Relaxed surfaces of Hg2GeSiP4 (I-4)

Miller indices refer to the conventional cell with roughly a = 5.7 Å, c = 10.8 Å. A slab's termination, or an adsorbate's site, needn't be the most stable one. Unless it was free, the lattice is the bulk crystal's, which may come from another functional.

A (110) slab (4 Ge, 8 Hg, 16 P and 4 Si atoms), relaxed in r2SCAN with the first 8 atoms held:
32
Lattice="8.0488 0 0 0 10.7466 0 0 0 22.1888" pbc="T T F"
P 6.163 1.375 10.918
P 2.139 6.748 10.918
Ge 0 0 11.094
Hg 4.024 0 11.094
Hg 0 5.373 11.094
Ge 4.024 5.373 11.094
P 1.886 1.375 11.271
P 5.91 6.748 11.271
Ge 7.987 5.752 6.775
P 1.548 7.238 7.047
P 6.88 2.539 7.17
Hg 7.864 0.422 7.842
P 7.974 3.969 8.549
P 3.695 9.592 8.78
P 4.324 4.316 9.01
Si 2.119 8.035 9.025
Si 6.046 2.884 9.232
Hg 5.727 8.403 9.331
P 0.15 9.247 9.28
Hg 2.168 3.089 9.405
Hg 1.856 8.462 12.783
Hg 6.346 3.03 12.858
P 3.875 3.874 12.909
Si 6.027 8.258 12.956
Si 1.905 2.662 13.164
P 7.749 9.69 13.179
P 0.33 4.219 13.408
P 4.099 9.342 13.639
Hg 4.209 5.795 14.347
P 5.193 7.912 15.019
P 2.476 1.865 15.142
Ge 4.087 0.378 15.414

A (110) slab with H added as an adsorbate (4 Ge, 1 H, 8 Hg, 16 P and 4 Si atoms, net moment 1 μB), relaxed in r2SCAN with the first 20 atoms held:
33
Lattice="8.0488 0 0 0 10.7466 0 0 0 22.1888" pbc="T T F"
Ge 7.987 5.752 5.525
P 1.548 7.238 5.797
P 6.88 2.539 5.92
Hg 7.864 0.422 6.592
P 7.974 3.969 7.299
P 3.695 9.592 7.53
P 4.324 4.316 7.76
Si 2.119 8.035 7.775
Si 6.046 2.884 7.982
P 0.15 9.247 8.03
Hg 5.727 8.403 8.081
Hg 2.168 3.089 8.155
P 6.163 1.375 9.668
P 2.139 6.748 9.668
Ge 0 0 9.844
Hg 4.024 0 9.844
Hg 0 5.373 9.844
Ge 4.024 5.373 9.844
P 1.886 1.375 10.021
P 5.91 6.748 10.021
Hg 1.906 8.479 11.487
P 3.845 3.896 11.634
Si 6.099 8.248 11.71
Si 1.853 2.762 11.845
P 7.811 9.693 11.936
P 0.067 4.044 12.084
Hg 6.316 2.334 12.266
P 4.188 9.345 12.406
Hg 4.185 5.824 13.054
Ge 4.545 0.798 13.389
P 2.3 1.467 13.637
P 5.254 7.898 13.768
H 4.862 0.301 14.818

A (110) slab (4 Ge, 8 Hg, 16 P and 4 Si atoms), relaxed in r2SCAN with the first 20 atoms held:
32
Lattice="8.0488 0 0 0 10.7466 0 0 0 22.1888" pbc="T T F"
Ge 7.987 5.752 5.525
P 1.548 7.238 5.797
P 6.88 2.539 5.92
Hg 7.864 0.422 6.592
P 7.974 3.969 7.299
P 3.695 9.592 7.53
P 4.324 4.316 7.76
Si 2.119 8.035 7.775
Si 6.046 2.884 7.982
P 0.15 9.247 8.03
Hg 5.727 8.403 8.081
Hg 2.168 3.089 8.155
P 6.163 1.375 9.668
P 2.139 6.748 9.668
Ge 0 0 9.844
Hg 4.024 0 9.844
Hg 0 5.373 9.844
Ge 4.024 5.373 9.844
P 1.886 1.375 10.021
P 5.91 6.748 10.021
Hg 1.967 8.466 11.549
P 3.839 3.888 11.639
Si 6.141 8.208 11.733
Si 1.868 2.734 11.903
P 7.836 9.676 11.929
Hg 6.347 2.455 12.119
P 0.133 4.096 12.123
P 4.235 9.171 12.617
Ge 4.388 0.84 12.952
Hg 4.346 5.722 13.116
P 2.262 1.188 13.464
P 5.486 7.745 13.84

A (110) slab (4 Ge, 8 Hg, 16 P and 4 Si atoms), relaxed in RPBE with the first 8 atoms held:
32
Lattice="8.2026 0 0 0 10.9503 0 0 0 22.3426" pbc="T T F"
P 6.279 1.406 10.984
P 2.177 6.881 10.984
Ge 0 0 11.171
Hg 4.101 0 11.171
Hg 0 5.475 11.171
Ge 4.101 5.475 11.171
P 1.924 1.406 11.358
P 6.025 6.881 11.358
Ge 0.28 5.706 6.621
P 1.706 7.378 7.041
P 6.961 2.55 7.166
Hg 7.967 0.386 7.812
P 8.136 3.979 8.497
P 3.752 9.773 8.823
P 4.43 4.379 9.06
Si 2.152 8.201 9.069
Si 6.178 2.932 9.273
P 0.142 9.417 9.317
Hg 2.225 3.132 9.417
Hg 5.792 8.538 9.389
Hg 1.876 8.607 12.925
Hg 6.512 3.063 12.953
P 3.959 3.942 13.026
Si 6.125 8.407 13.069
Si 1.95 2.726 13.273
P 7.873 9.855 13.283
P 0.349 4.298 13.52
P 4.168 9.454 13.845
Hg 4.337 5.861 14.53
P 5.342 8.025 15.176
P 2.395 1.902 15.301
Ge 3.821 0.23 15.721

A (110) slab with H added as an adsorbate (4 Ge, 1 H, 8 Hg, 16 P and 4 Si atoms), relaxed in RPBE with the first 20 atoms held:
33
Lattice="8.2026 0 0 0 10.9503 0 0 0 22.3426" pbc="T T F"
Ge 0.28 5.706 5.371
P 1.706 7.378 5.791
P 6.961 2.55 5.916
Hg 7.967 0.386 6.562
P 8.136 3.979 7.247
P 3.752 9.773 7.573
P 4.43 4.379 7.81
Si 2.152 8.201 7.819
Si 6.178 2.932 8.023
Hg 5.792 8.538 8.139
P 0.142 9.417 8.067
Hg 2.225 3.132 8.167
P 6.279 1.406 9.734
P 2.177 6.881 9.734
Ge 0 0 9.921
Hg 4.101 0 9.921
Hg 0 5.475 9.921
Ge 4.101 5.475 9.921
P 1.924 1.406 10.108
P 6.025 6.881 10.108
Hg 1.99 8.637 11.691
P 3.867 3.994 11.802
Si 6.219 8.384 11.848
P 0.035 3.803 11.998
P 7.963 9.834 12.036
Si 1.991 2.643 12.056
Hg 6.186 2.26 12.383
P 4.293 9.419 12.7
H 0.228 4.677 13.115
Hg 4.327 5.884 13.296
Ge 4.464 0.747 13.7
P 2.216 1.229 13.741
P 5.491 7.953 13.973

A (110) slab with H added as an adsorbate (4 Ge, 1 H, 8 Hg, 16 P and 4 Si atoms, net moment 0.7 μB), relaxed in RPBE with the first 20 atoms held:
33
Lattice="8.2026 0 0 0 10.9503 0 0 0 22.3426" pbc="T T F"
Ge 0.28 5.706 5.371
P 1.706 7.378 5.791
P 6.961 2.55 5.916
Hg 7.967 0.386 6.562
P 8.136 3.979 7.247
P 3.752 9.773 7.573
P 4.43 4.379 7.81
Si 2.152 8.201 7.819
Si 6.178 2.932 8.023
Hg 5.792 8.538 8.139
P 0.142 9.417 8.067
Hg 2.225 3.132 8.167
P 6.279 1.406 9.734
P 2.177 6.881 9.734
Ge 0 0 9.921
Hg 4.101 0 9.921
Hg 0 5.475 9.921
Ge 4.101 5.475 9.921
P 1.924 1.406 10.108
P 6.025 6.881 10.108
Hg 1.923 8.641 11.622
P 3.905 3.977 11.756
Si 6.194 8.407 11.82
Si 1.913 2.784 11.977
P 7.936 9.861 12.042
P 0.089 4.07 12.199
Hg 6.466 2.344 12.453
P 4.268 9.508 12.557
Hg 4.249 5.925 13.223
Ge 4.594 0.831 13.57
P 2.368 1.58 13.837
P 5.368 8.04 13.911
H 4.926 0.322 15.016

A (110) slab with H added as an adsorbate (4 Ge, 1 H, 8 Hg, 16 P and 4 Si atoms), relaxed in RPBE with the first 20 atoms held:
33
Lattice="8.2026 0 0 0 10.9503 0 0 0 22.3426" pbc="T T F"
Ge 0.28 5.706 5.371
P 1.706 7.378 5.791
P 6.961 2.55 5.916
Hg 7.967 0.386 6.562
P 8.136 3.979 7.247
P 3.752 9.773 7.573
P 4.43 4.379 7.81
Si 2.152 8.201 7.819
Si 6.178 2.932 8.023
Hg 5.792 8.538 8.139
P 0.142 9.417 8.067
Hg 2.225 3.132 8.167
P 6.279 1.406 9.734
P 2.177 6.881 9.734
Ge 0 0 9.921
Hg 4.101 0 9.921
Hg 0 5.475 9.921
Ge 4.101 5.475 9.921
P 1.924 1.406 10.108
P 6.025 6.881 10.108
Hg 1.938 8.608 11.671
P 3.938 3.95 11.754
Si 6.192 8.397 11.832
Si 1.925 2.8 11.976
Hg 6.518 2.757 11.992
P 7.939 9.85 12.038
P 0.254 4.27 12.261
P 4.235 9.402 12.693
H 5.368 1.466 13.039
Hg 4.359 5.843 13.263
P 2.098 1.167 13.495
P 5.453 7.945 13.943
Ge 4.298 0.583 14.006

A (110) slab with H added as an adsorbate (4 Ge, 1 H, 8 Hg, 16 P and 4 Si atoms, net moment 1 μB), relaxed in RPBE with the first 20 atoms held:
33
Lattice="8.2026 0 0 0 10.9503 0 0 0 22.3426" pbc="T T F"
Ge 0.28 5.706 5.371
P 1.706 7.378 5.791
P 6.961 2.55 5.916
Hg 7.967 0.386 6.562
P 8.136 3.979 7.247
P 3.752 9.773 7.573
P 4.43 4.379 7.81
Si 2.152 8.201 7.819
Si 6.178 2.932 8.023
Hg 5.792 8.538 8.139
P 0.142 9.417 8.067
Hg 2.225 3.132 8.167
P 6.279 1.406 9.734
P 2.177 6.881 9.734
Ge 0 0 9.921
Hg 4.101 0 9.921
Hg 0 5.475 9.921
Ge 4.101 5.475 9.921
P 1.924 1.406 10.108
P 6.025 6.881 10.108
P 3.949 3.945 11.746
Hg 1.924 8.609 11.669
Si 6.175 8.392 11.839
Si 1.939 2.799 11.969
P 7.924 9.85 12.038
Hg 6.551 2.697 12.055
P 0.256 4.261 12.248
P 4.23 9.411 12.668
H 5.398 1.434 13.008
Hg 4.346 5.847 13.251
P 2.144 1.224 13.561
P 5.424 7.955 13.949
Ge 4.387 0.553 14.08

A (110) slab (4 Ge, 8 Hg, 16 P and 4 Si atoms), relaxed in RPBE with the first 20 atoms held:
32
Lattice="8.2026 0 0 0 10.9503 0 0 0 22.3426" pbc="T T F"
Ge 0.28 5.706 5.371
P 1.706 7.378 5.791
P 6.961 2.55 5.916
Hg 7.967 0.386 6.562
P 8.136 3.979 7.247
P 3.752 9.773 7.573
P 4.43 4.379 7.81
Si 2.152 8.201 7.819
Si 6.178 2.932 8.023
Hg 5.792 8.538 8.139
P 0.142 9.417 8.067
Hg 2.225 3.132 8.167
P 6.279 1.406 9.734
P 2.177 6.881 9.734
Ge 0 0 9.921
Hg 4.101 0 9.921
Hg 0 5.475 9.921
Ge 4.101 5.475 9.921
P 1.924 1.406 10.108
P 6.025 6.881 10.108
Hg 1.954 8.617 11.676
P 3.904 3.967 11.765
Si 6.215 8.37 11.847
Si 1.917 2.778 12.018
P 7.945 9.849 12.04
Hg 6.499 2.56 12.176
P 0.181 4.183 12.259
P 4.292 9.338 12.747
Ge 4.437 0.884 13.012
Hg 4.398 5.832 13.286
P 2.318 1.298 13.67
P 5.566 7.901 13.985

A (100) slab (3 Ge, 6 Hg, 12 P and 3 Si atoms), relaxed in RPBE with the first 12 atoms held:
24
Lattice="5.8001 0 0 0 10.9503 0 0 0 22.7548" pbc="T T F"
P 4.393 1.406 9.706
P 1.228 4.069 9.885
P 1.672 9.544 9.97
P 4.307 6.881 10.149
Hg 0 0 11.377
Hg 2.9 2.738 11.377
Ge 0 5.475 11.377
Si 2.9 8.213 11.377
P 1.493 6.881 12.606
P 4.128 9.544 12.785
P 4.572 4.069 12.87
P 1.407 1.406 13.049
P 3.81 3.253 6.98
P 2.01 1.823 7.136
Si 5.772 2.693 8.456
Ge 3.11 10.854 8.459
Hg 3.312 5.105 8.616
Hg 5.159 8.99 8.613
Hg 2.488 5.105 14.139
Hg 0.641 8.99 14.142
Si 0.028 2.693 14.299
Ge 2.69 10.854 14.296
P 3.79 1.823 15.618
P 1.99 3.253 15.775

A (100) slab (3 Ge, 6 Hg, 12 P and 3 Si atoms), relaxed in RPBE with the first 14 atoms held:
24
Lattice="5.8001 0 0 0 10.9503 0 0 0 22.7548" pbc="T T F"
P 3.81 3.253 5.73
P 2.01 1.823 5.886
Si 5.772 2.693 7.206
Ge 3.11 10.854 7.209
Hg 3.312 5.105 7.366
Hg 5.159 8.99 7.363
P 4.393 1.406 8.456
P 1.228 4.069 8.635
P 1.672 9.544 8.72
P 4.307 6.881 8.899
Hg 0 0 10.127
Hg 2.9 2.738 10.127
Ge 0 5.475 10.127
Si 2.9 8.213 10.127
P 1.308 7.093 11.391
P 1.238 1.374 11.718
P 4.663 4.181 11.711
P 4.187 9.423 11.696
Ge 3.141 0.394 12.517
Hg 2.44 5.337 12.77
Si 0.172 2.846 13.048
P 3.889 1.933 14.185
P 2.092 3.404 14.41
Hg 1.994 8.524 16.796

A (100) slab with H added as an adsorbate (3 Ge, 1 H, 6 Hg, 12 P and 3 Si atoms), relaxed in RPBE with the first 14 atoms held:
25
Lattice="5.8001 0 0 0 10.9503 0 0 0 22.7548" pbc="T T F"
P 3.81 3.253 5.73
P 2.01 1.823 5.886
Si 5.772 2.693 7.206
Ge 3.11 10.854 7.209
Hg 3.312 5.105 7.366
Hg 5.159 8.99 7.363
P 4.393 1.406 8.456
P 1.228 4.069 8.635
P 1.672 9.544 8.72
P 4.307 6.881 8.899
Hg 0 0 10.127
Hg 2.9 2.738 10.127
Ge 0 5.475 10.127
Si 2.9 8.213 10.127
P 1.319 7.068 11.384
P 1.339 1.372 11.643
P 4.19 9.449 11.588
P 4.637 4.138 11.665
Hg 2.371 5.284 12.813
Ge 2.891 0.092 12.87
Si 0.103 2.728 12.97
H 2.119 10.239 13.96
P 3.9 1.897 14.183
P 2.044 3.303 14.381
Hg 5.29 7.957 16.684

A (100) slab with H added as an adsorbate (3 Ge, 1 H, 6 Hg, 12 P and 3 Si atoms, net moment 0.9 μB), relaxed in RPBE with the first 14 atoms held:
25
Lattice="5.8001 0 0 0 10.9503 0 0 0 22.7548" pbc="T T F"
P 3.81 3.253 5.73
P 2.01 1.823 5.886
Si 5.772 2.693 7.206
Ge 3.11 10.854 7.209
Hg 3.312 5.105 7.366
Hg 5.159 8.99 7.363
P 4.393 1.406 8.456
P 1.228 4.069 8.635
P 1.672 9.544 8.72
P 4.307 6.881 8.899
Hg 0 0 10.127
Hg 2.9 2.738 10.127
Ge 0 5.475 10.127
Si 2.9 8.213 10.127
P 1.308 7.105 11.39
P 3.972 9.703 11.552
P 1.263 1.394 11.739
P 4.616 4.196 11.691
H 4.621 8.819 12.464
Hg 2.41 5.344 12.792
Si 0.103 2.85 13.026
Ge 2.72 0.217 13.162
P 3.872 2.085 14.293
P 2.022 3.462 14.451
Hg 1.41 9.429 15.779

A (100) slab (3 Ge, 6 Hg, 12 P and 3 Si atoms), relaxed in RPBE with the first 14 atoms held:
24
Lattice="5.8001 0 0 0 10.9503 0 0 0 22.7548" pbc="T T F"
P 3.81 3.253 5.73
P 2.01 1.823 5.886
Si 5.772 2.693 7.206
Ge 3.11 10.854 7.209
Hg 3.312 5.105 7.366
Hg 5.159 8.99 7.363
P 4.393 1.406 8.456
P 1.228 4.069 8.635
P 1.672 9.544 8.72
P 4.307 6.881 8.899
Hg 0 0 10.127
Hg 2.9 2.738 10.127
Ge 0 5.475 10.127
Si 2.9 8.213 10.127
P 1.309 7.092 11.391
P 1.232 1.374 11.719
P 4.667 4.175 11.708
P 4.183 9.427 11.695
Ge 3.133 0.395 12.522
Hg 2.456 5.334 12.754
Si 0.176 2.846 13.05
P 3.876 1.934 14.195
P 2.092 3.406 14.409
Hg 0.939 8.815 16.698

A (110) slab (4 Ge, 8 Hg, 16 P and 4 Si atoms), relaxed in RPBE with the first 20 atoms held:
32
Lattice="8.204 0 0 0 10.9467 0 0 0 22.344" pbc="T T F"
Ge 0.277 5.703 5.369
P 1.701 7.377 5.79
P 6.965 2.552 5.917
Hg 7.967 0.386 6.563
P 8.141 3.98 7.249
P 3.755 9.767 7.575
P 4.432 4.379 7.809
Si 2.152 8.196 7.82
Si 6.183 2.934 8.025
Hg 5.8 8.539 8.137
P 0.144 9.414 8.067
Hg 2.23 3.129 8.17
P 6.28 1.406 9.735
P 2.178 6.879 9.735
Ge 0 0 9.922
Hg 4.102 0 9.922
Hg 0 5.473 9.922
Ge 4.102 5.473 9.922
P 1.924 1.406 10.109
P 6.026 6.879 10.109
Hg 6.551 3.042 11.693
Hg 1.874 8.599 11.675
P 3.978 3.933 11.761
Si 6.124 8.404 11.82
Si 1.966 2.734 12.021
P 7.878 9.852 12.03
P 0.357 4.301 12.284
P 4.163 9.434 12.615
Hg 4.355 5.842 13.278
P 5.355 8.007 13.929
P 2.411 1.904 14.048
Ge 3.823 0.225 14.478

A (100) slab with N added as an adsorbate (3 Ge, 6 Hg, 1 N, 12 P and 3 Si atoms, net moment 0.3 μB), relaxed in RPBE with the first 14 atoms held:
25
Lattice="5.8011 0 0 0 10.9467 0 0 0 22.7566" pbc="T T F"
P 3.81 3.252 5.73
P 2.01 1.821 5.887
Si 5.772 2.692 7.207
Ge 3.11 10.85 7.21
Hg 3.313 5.103 7.367
Hg 5.16 8.987 7.362
P 4.393 1.406 8.456
P 1.229 4.067 8.636
P 1.672 9.541 8.721
P 4.308 6.879 8.9
Hg 0 0 10.128
Hg 2.901 2.737 10.128
Ge 0 5.473 10.128
Si 2.901 8.21 10.128
P 1.243 7.169 11.348
P 4.365 9.364 11.622
P 4.555 4.292 11.725
P 1.044 1.505 11.905
N 3.724 10.309 12.75
Hg 2.425 5.529 12.791
Ge 2.877 0.879 13.116
Si 0.036 3.078 13.175
P 3.686 2.441 14.62
P 1.866 3.817 14.588
Hg 0.376 8.792 16.666

A (100) slab with N added as an adsorbate (3 Ge, 6 Hg, 1 N, 12 P and 3 Si atoms, net moment 1 μB), relaxed in RPBE with the first 14 atoms held:
25
Lattice="5.8011 0 0 0 10.9467 0 0 0 22.7566" pbc="T T F"
P 3.81 3.252 5.73
P 2.01 1.821 5.887
Si 5.772 2.692 7.207
Ge 3.11 10.85 7.21
Hg 3.313 5.103 7.367
Hg 5.16 8.987 7.362
P 4.393 1.406 8.456
P 1.229 4.067 8.636
P 1.672 9.541 8.721
P 4.308 6.879 8.9
Hg 0 0 10.128
Hg 2.901 2.737 10.128
Ge 0 5.473 10.128
Si 2.901 8.21 10.128
P 1.282 7.129 11.421
P 4.231 9.332 11.609
P 1.405 1.308 11.712
P 4.76 3.978 11.696
Hg 3.013 5.631 12.293
Ge 2.913 10.859 12.907
Si 0.193 2.581 13.125
P 4.184 1.592 14.177
N 1.325 3.328 14.195
P 2.868 3.434 14.539
Hg 1.615 9.317 15.546

A (110) slab (6 Ge, 12 Hg, 24 P and 6 Si atoms), relaxed in r2SCAN+rVV10:
48
Lattice="8.0203 0 0 0 10.7058 0 0 0 26.1705" pbc="T T F"
P 1.117 7.126 6.986
P 6.923 2.453 7.201
Ge 7.371 5.776 7.162
Hg 7.9 0.341 7.893
P 3.686 9.281 8.389
P 7.954 3.875 8.643
Si 2.034 7.84 8.859
P 4.315 4.084 9.032
Hg 5.693 8.118 9.175
Si 6.095 2.74 9.282
P 0.131 9.105 9.309
Hg 2.138 2.925 9.465
Hg 3.938 10.355 10.65
P 2.209 6.595 10.771
P 6.06 1.189 10.915
Ge 4.049 5.172 11.063
Ge 7.998 10.568 11.146
P 5.927 6.568 11.192
P 1.912 1.173 11.276
Hg 0.134 5.397 11.288
P 3.778 3.927 13.05
Hg 2.165 7.82 13.019
Si 6.006 7.88 13.035
P 7.916 9.094 12.964
Si 2.009 2.528 13.076
Hg 5.85 2.467 13.091
P 0.1 3.741 13.145
P 4.238 9.28 13.06
Hg 7.881 0.043 14.82
P 6.104 6.527 14.834
P 2.088 1.215 14.918
Ge 0.018 5.215 14.963
Ge 3.966 10.524 15.046
P 1.956 6.541 15.194
P 5.806 1.241 15.339
Hg 4.078 5.003 15.46
Hg 5.88 8.279 16.646
P 7.886 3.751 16.799
Si 1.922 8.09 16.828
Hg 2.324 2.763 16.934
P 3.701 9.435 17.077
Si 5.983 2.488 17.25
P 0.064 9.226 17.47
P 4.33 3.928 17.721
Hg 0.123 5.69 18.217
P 1.096 7.802 18.91
Ge 0.648 0.42 18.951
P 6.909 1.778 19.121

A (211) slab (5 Ge, 10 Hg, 20 P and 5 Si atoms), relaxed in r2SCAN+rVV10 with the first 15 atoms held:
40
Lattice="6.6884 0 0 -0.5247 10.43 0 0 0 26.01" pbc="T T F"
Hg 4.284 1.421 10.772
P 1.911 2.303 10.952
Si 2.82 8.117 11.389
P 0.675 8.795 11.536
Ge 1.88 4.384 12.006
P 6.345 4.948 12.429
Hg 0.94 0.65 12.623
P 5.276 1.488 13.107
Hg 6.164 7.346 13.24
P 3.791 8.228 13.42
Si 5.224 3.613 13.857
P 3.08 4.291 14.004
Ge 3.759 10.309 14.474
P 2.061 0.444 14.897
Hg 2.82 6.575 15.091
Ge 4.38 3.796 7.23
P 2.05 3.49 7.377
P 0.686 0.197 7.938
P 6.011 6.95 8.186
Hg 1.415 5.704 8.388
Hg 2.401 9.902 8.4
Si 0.92 2.28 8.898
P 5.433 2.856 9.091
Ge -0.423 8.839 9.442
Hg 5.303 5.32 10.041
P 4.072 9.429 10.062
P 2.869 5.999 10.615
P 0.483 7.433 15.408
Hg 1.962 2.793 15.773
P 6.292 3.766 15.888
Si 0.414 9.416 16.383
P 5.541 0.018 16.52
Ge 6.245 5.912 16.83
Hg 4.671 2.622 17.347
P 4.124 6.618 17.358
Hg 3.372 9.124 17.751
Si 2.645 5.235 18.112
P 2.518 3.091 18.422
P 1.081 8.738 18.544
P 0.856 6.473 18.75

A (121) slab (5 Ge, 10 Hg, 20 P and 5 Si atoms), relaxed in r2SCAN+rVV10 with the first 15 atoms held:
40
Lattice="6.6884 0 0 0.5247 10.43 0 0 0 26.2401" pbc="T T F"
P 5.696 1.705 10.895
Hg 3.344 0.771 11.149
P 4.777 5.253 11.267
Hg 2.404 4.505 11.766
P 3.609 8.82 12.006
Si 1.465 8.238 12.383
P 2.223 2.24 12.897
Ge 6.688 1.542 13
P 1.412 6.209 13.363
Hg 5.749 5.275 13.617
P 0.493 9.758 13.735
Hg 4.809 9.009 14.234
P 5.489 2.895 14.474
Si 3.344 2.313 14.851
P 4.628 6.744 15.365
P 5.205 0.938 7.307
Ge 2.197 2.876 7.7
P 4.666 3.056 7.883
Si 4.166 10.078 8.244
P 4.145 7.793 8.275
Hg 1.988 6.597 8.896
P 2.031 0.87 8.98
Hg 6.992 10.256 9.24
P 1.257 4.273 9.472
Si 5.752 3.69 9.852
P 7.06 8.096 10.425
Ge 4.824 7.453 10.504
Ge 2.409 6.03 15.41
P 3.294 0.304 15.91
P 2.201 3.793 16.143
Hg 1.342 10.032 16.083
P 1.117 7.419 16.771
Hg 6.48 3.065 16.857
Si 5.756 6.699 17.38
Ge 5.373 10.337 17.581
Hg 3.807 4.223 17.885
P 0.044 0.891 18.167
Hg 2.86 7.854 18.348
P 5.945 4.902 18.689
P 5.155 8.386 18.843

A (121) slab (5 Ge, 10 Hg, 20 P and 5 Si atoms), relaxed in r2SCAN+rVV10 with the first 15 atoms held:
40
Lattice="6.6884 0 0 0.5247 10.43 0 0 0 25.9656" pbc="T T F"
Hg 4.809 9.009 10.875
P 5.489 2.895 11.114
Si 3.344 2.313 11.492
P 4.628 6.744 12.006
Ge 2.404 6.046 12.109
P 3.292 0.284 12.472
Hg 1.465 9.78 12.726
P 2.373 3.833 12.843
Hg 6.688 3.084 13.343
P 1.204 7.399 13.582
Si 5.749 6.817 13.96
P 6.507 0.819 14.474
Ge 4.284 0.121 14.577
P 5.696 4.789 14.94
Hg 3.344 3.855 15.194
P 6.833 8.821 7.232
P 6.034 0.633 7.329
P 5.055 5.332 7.567
Ge 4.952 7.546 7.832
Hg 3.76 1.009 8.199
Hg 2.898 4.871 8.641
P 3.446 8.992 8.65
Si 1.377 8.322 9.12
P 2.198 2.399 9.486
Ge 6.676 1.401 9.568
P 1.318 6.234 9.986
Hg 5.657 5.241 10.201
P 7.173 9.76 10.539
P 4.802 8.34 15.341
Hg 2.341 7.777 15.918
P 2.967 1.458 15.958
Si 0.841 0.847 16.511
P 2.269 5.313 16.906
Ge 6.694 4.719 17.084
Hg 4.7 1.828 17.581
Hg 6.231 8.156 17.659
P 1.616 9.452 17.728
P 0.268 2.518 18.006
P 5.465 5.98 18.641
Si 3.236 6.259 18.68

A (211) slab (10 Ge, 20 Hg, 40 P and 10 Si atoms), relaxed in r2SCAN+rVV10 with the first 32 atoms held:
80
Lattice="10.4432 0 0 0.6721 13.3599 0 0 0 26.4797" pbc="T T F"
Si 6.761 1.126 10.966
Si 7.098 7.806 10.966
P 7.546 3.234 11.113
P 7.882 9.914 11.113
Ge 3.08 2.252 11.583
Ge 3.416 8.932 11.583
P 3.755 4.445 12.006
P 4.091 11.125 12.006
Hg 9.841 3.379 12.2
Hg 10.177 10.059 12.2
P 0.353 5.686 12.684
P 0.689 12.366 12.684
Hg 6.16 4.505 12.817
Hg 6.496 11.185 12.817
P 6.824 0.151 12.997
P 7.16 6.831 12.997
Si 2.478 5.631 13.434
Si 2.814 12.311 13.434
P 2.927 1.059 13.581
P 3.263 7.739 13.581
Ge 8.903 0.077 14.051
Ge 9.239 6.757 14.051
P 9.579 2.27 14.474
P 9.915 8.95 14.474
Hg 5.222 1.204 14.668
Hg 5.558 7.884 14.668
P 6.177 3.511 15.152
P 6.513 10.191 15.152
Hg 1.54 2.33 15.285
Hg 1.876 9.01 15.285
P 2.54 4.656 15.465
P 2.876 11.335 15.465
P 2.223 8.048 7.221
P 9.664 10.247 7.479
P 9.449 3.862 7.633
P 5.733 4.715 7.746
P 5.978 11.117 7.68
Hg 4.516 9.074 7.827
Hg 8.802 8.071 7.947
P 2.078 11.917 8.201
Hg 8.933 1.562 8.279
P 2.137 6.108 8.508
Si 1.267 9.832 8.46
Hg 4.974 2.616 8.588
Si 0.805 4.313 8.918
Ge 7.897 10.979 8.964
Ge 7.616 4.441 9.059
Hg 4.326 11.838 9.478
P 8.422 6.499 9.723
P 8.702 13.147 9.652
Hg 4.346 5.515 9.779
P 5.014 7.912 10.201
Hg 0.983 12.706 10.244
P 4.574 0.952 10.283
P 1.092 2.5 10.272
Hg 0.566 6.65 10.414
P 1.306 9.009 10.583
Si 8.305 3.479 15.949
Si 8.635 10.186 15.926
P 9.739 12.16 15.994
P 9.029 5.614 16.105
Ge 4.578 4.596 16.526
Ge 4.953 11.243 16.489
P 5.12 0.049 17.027
Hg 0.881 5.693 17.121
P 5.223 6.796 17.067
Hg 7.8 0.454 17.314
P 1.378 0.572 17.399
Hg 7.68 7.411 17.456
Si 3.425 1.305 17.619
P 1.592 7.995 17.727
Si 3.726 8.332 17.737
Ge 0.399 2.514 18.129
P 8.501 2.744 18.098
P 8.586 9.604 18.08
Hg 1.726 11.29 18.24
P 3.797 3.331 18.507
P 4.446 10.233 18.504
P 1.774 4.077 19.019
Ge 10.7 9.377 19.213

A (211) slab (8 Ge, 16 Hg, 32 P and 8 Si atoms), relaxed in r2SCAN+rVV10 with the first 24 atoms held:
64
Lattice="6.6884 0 0 -0.5247 10.43 0 0 0 33.4138" pbc="T T F"
P 5.276 1.488 13.107
Hg 6.164 7.346 13.24
P 3.791 8.228 13.42
Si 5.224 3.613 13.857
P 3.08 4.291 14.004
Ge 3.759 10.309 14.474
P 2.061 0.444 14.897
Hg 2.82 6.575 15.091
P 0.467 7.413 15.575
Hg 1.88 2.842 15.708
P 6.195 3.724 15.887
Si 0.415 9.538 16.325
P 4.959 10.216 16.472
Ge 6.164 5.804 16.942
P 3.94 6.369 17.365
Hg 5.224 2.071 17.559
P 2.872 2.909 18.043
Hg 3.759 8.767 18.176
P 1.386 9.649 18.355
Si 2.82 5.034 18.793
P 0.675 5.711 18.94
Ge 1.88 1.3 19.41
P 6.345 1.865 19.833
Hg 0.415 7.996 20.027
Ge 4.384 3.848 7.222
P 2.066 3.465 7.361
P 0.69 0.191 7.952
Hg 1.254 5.659 8.17
P 5.913 6.99 8.186
Hg 2.406 9.917 8.461
Si 0.924 2.275 8.898
P 5.438 2.87 9.054
Ge 6.222 8.86 9.464
Hg 5.237 5.34 10.033
P 4.054 9.467 10.146
P 2.788 6.001 10.53
Hg 4.268 1.557 10.795
P 1.877 2.329 10.962
Si 2.794 8.061 11.402
P 0.677 8.813 11.538
Ge 1.869 4.427 11.976
P 6.306 4.954 12.39
Hg 0.939 0.662 12.583
Hg 6.024 4.267 20.434
P 4.737 8.835 20.552
P 3.761 5.198 20.846
Si 5.235 0.539 21.256
P 3.067 1.163 21.463
Ge 3.766 7.26 21.974
Hg 2.807 3.487 22.426
P 1.489 7.673 22.46
P 0.408 4.285 22.698
Hg 1.412 10.059 23.219
P 6.283 0.635 23.284
Si 0.367 6.182 23.835
P 5.012 7.294 24.012
Ge 6.23 2.785 24.178
P 4.093 3.462 24.714
Hg 4.154 9.919 24.761
Hg 3.336 5.941 25.179
Si 2.636 2.08 25.506
P 2.01 10.374 25.856
P 1.045 5.528 25.971
P 0.816 3.278 26.125
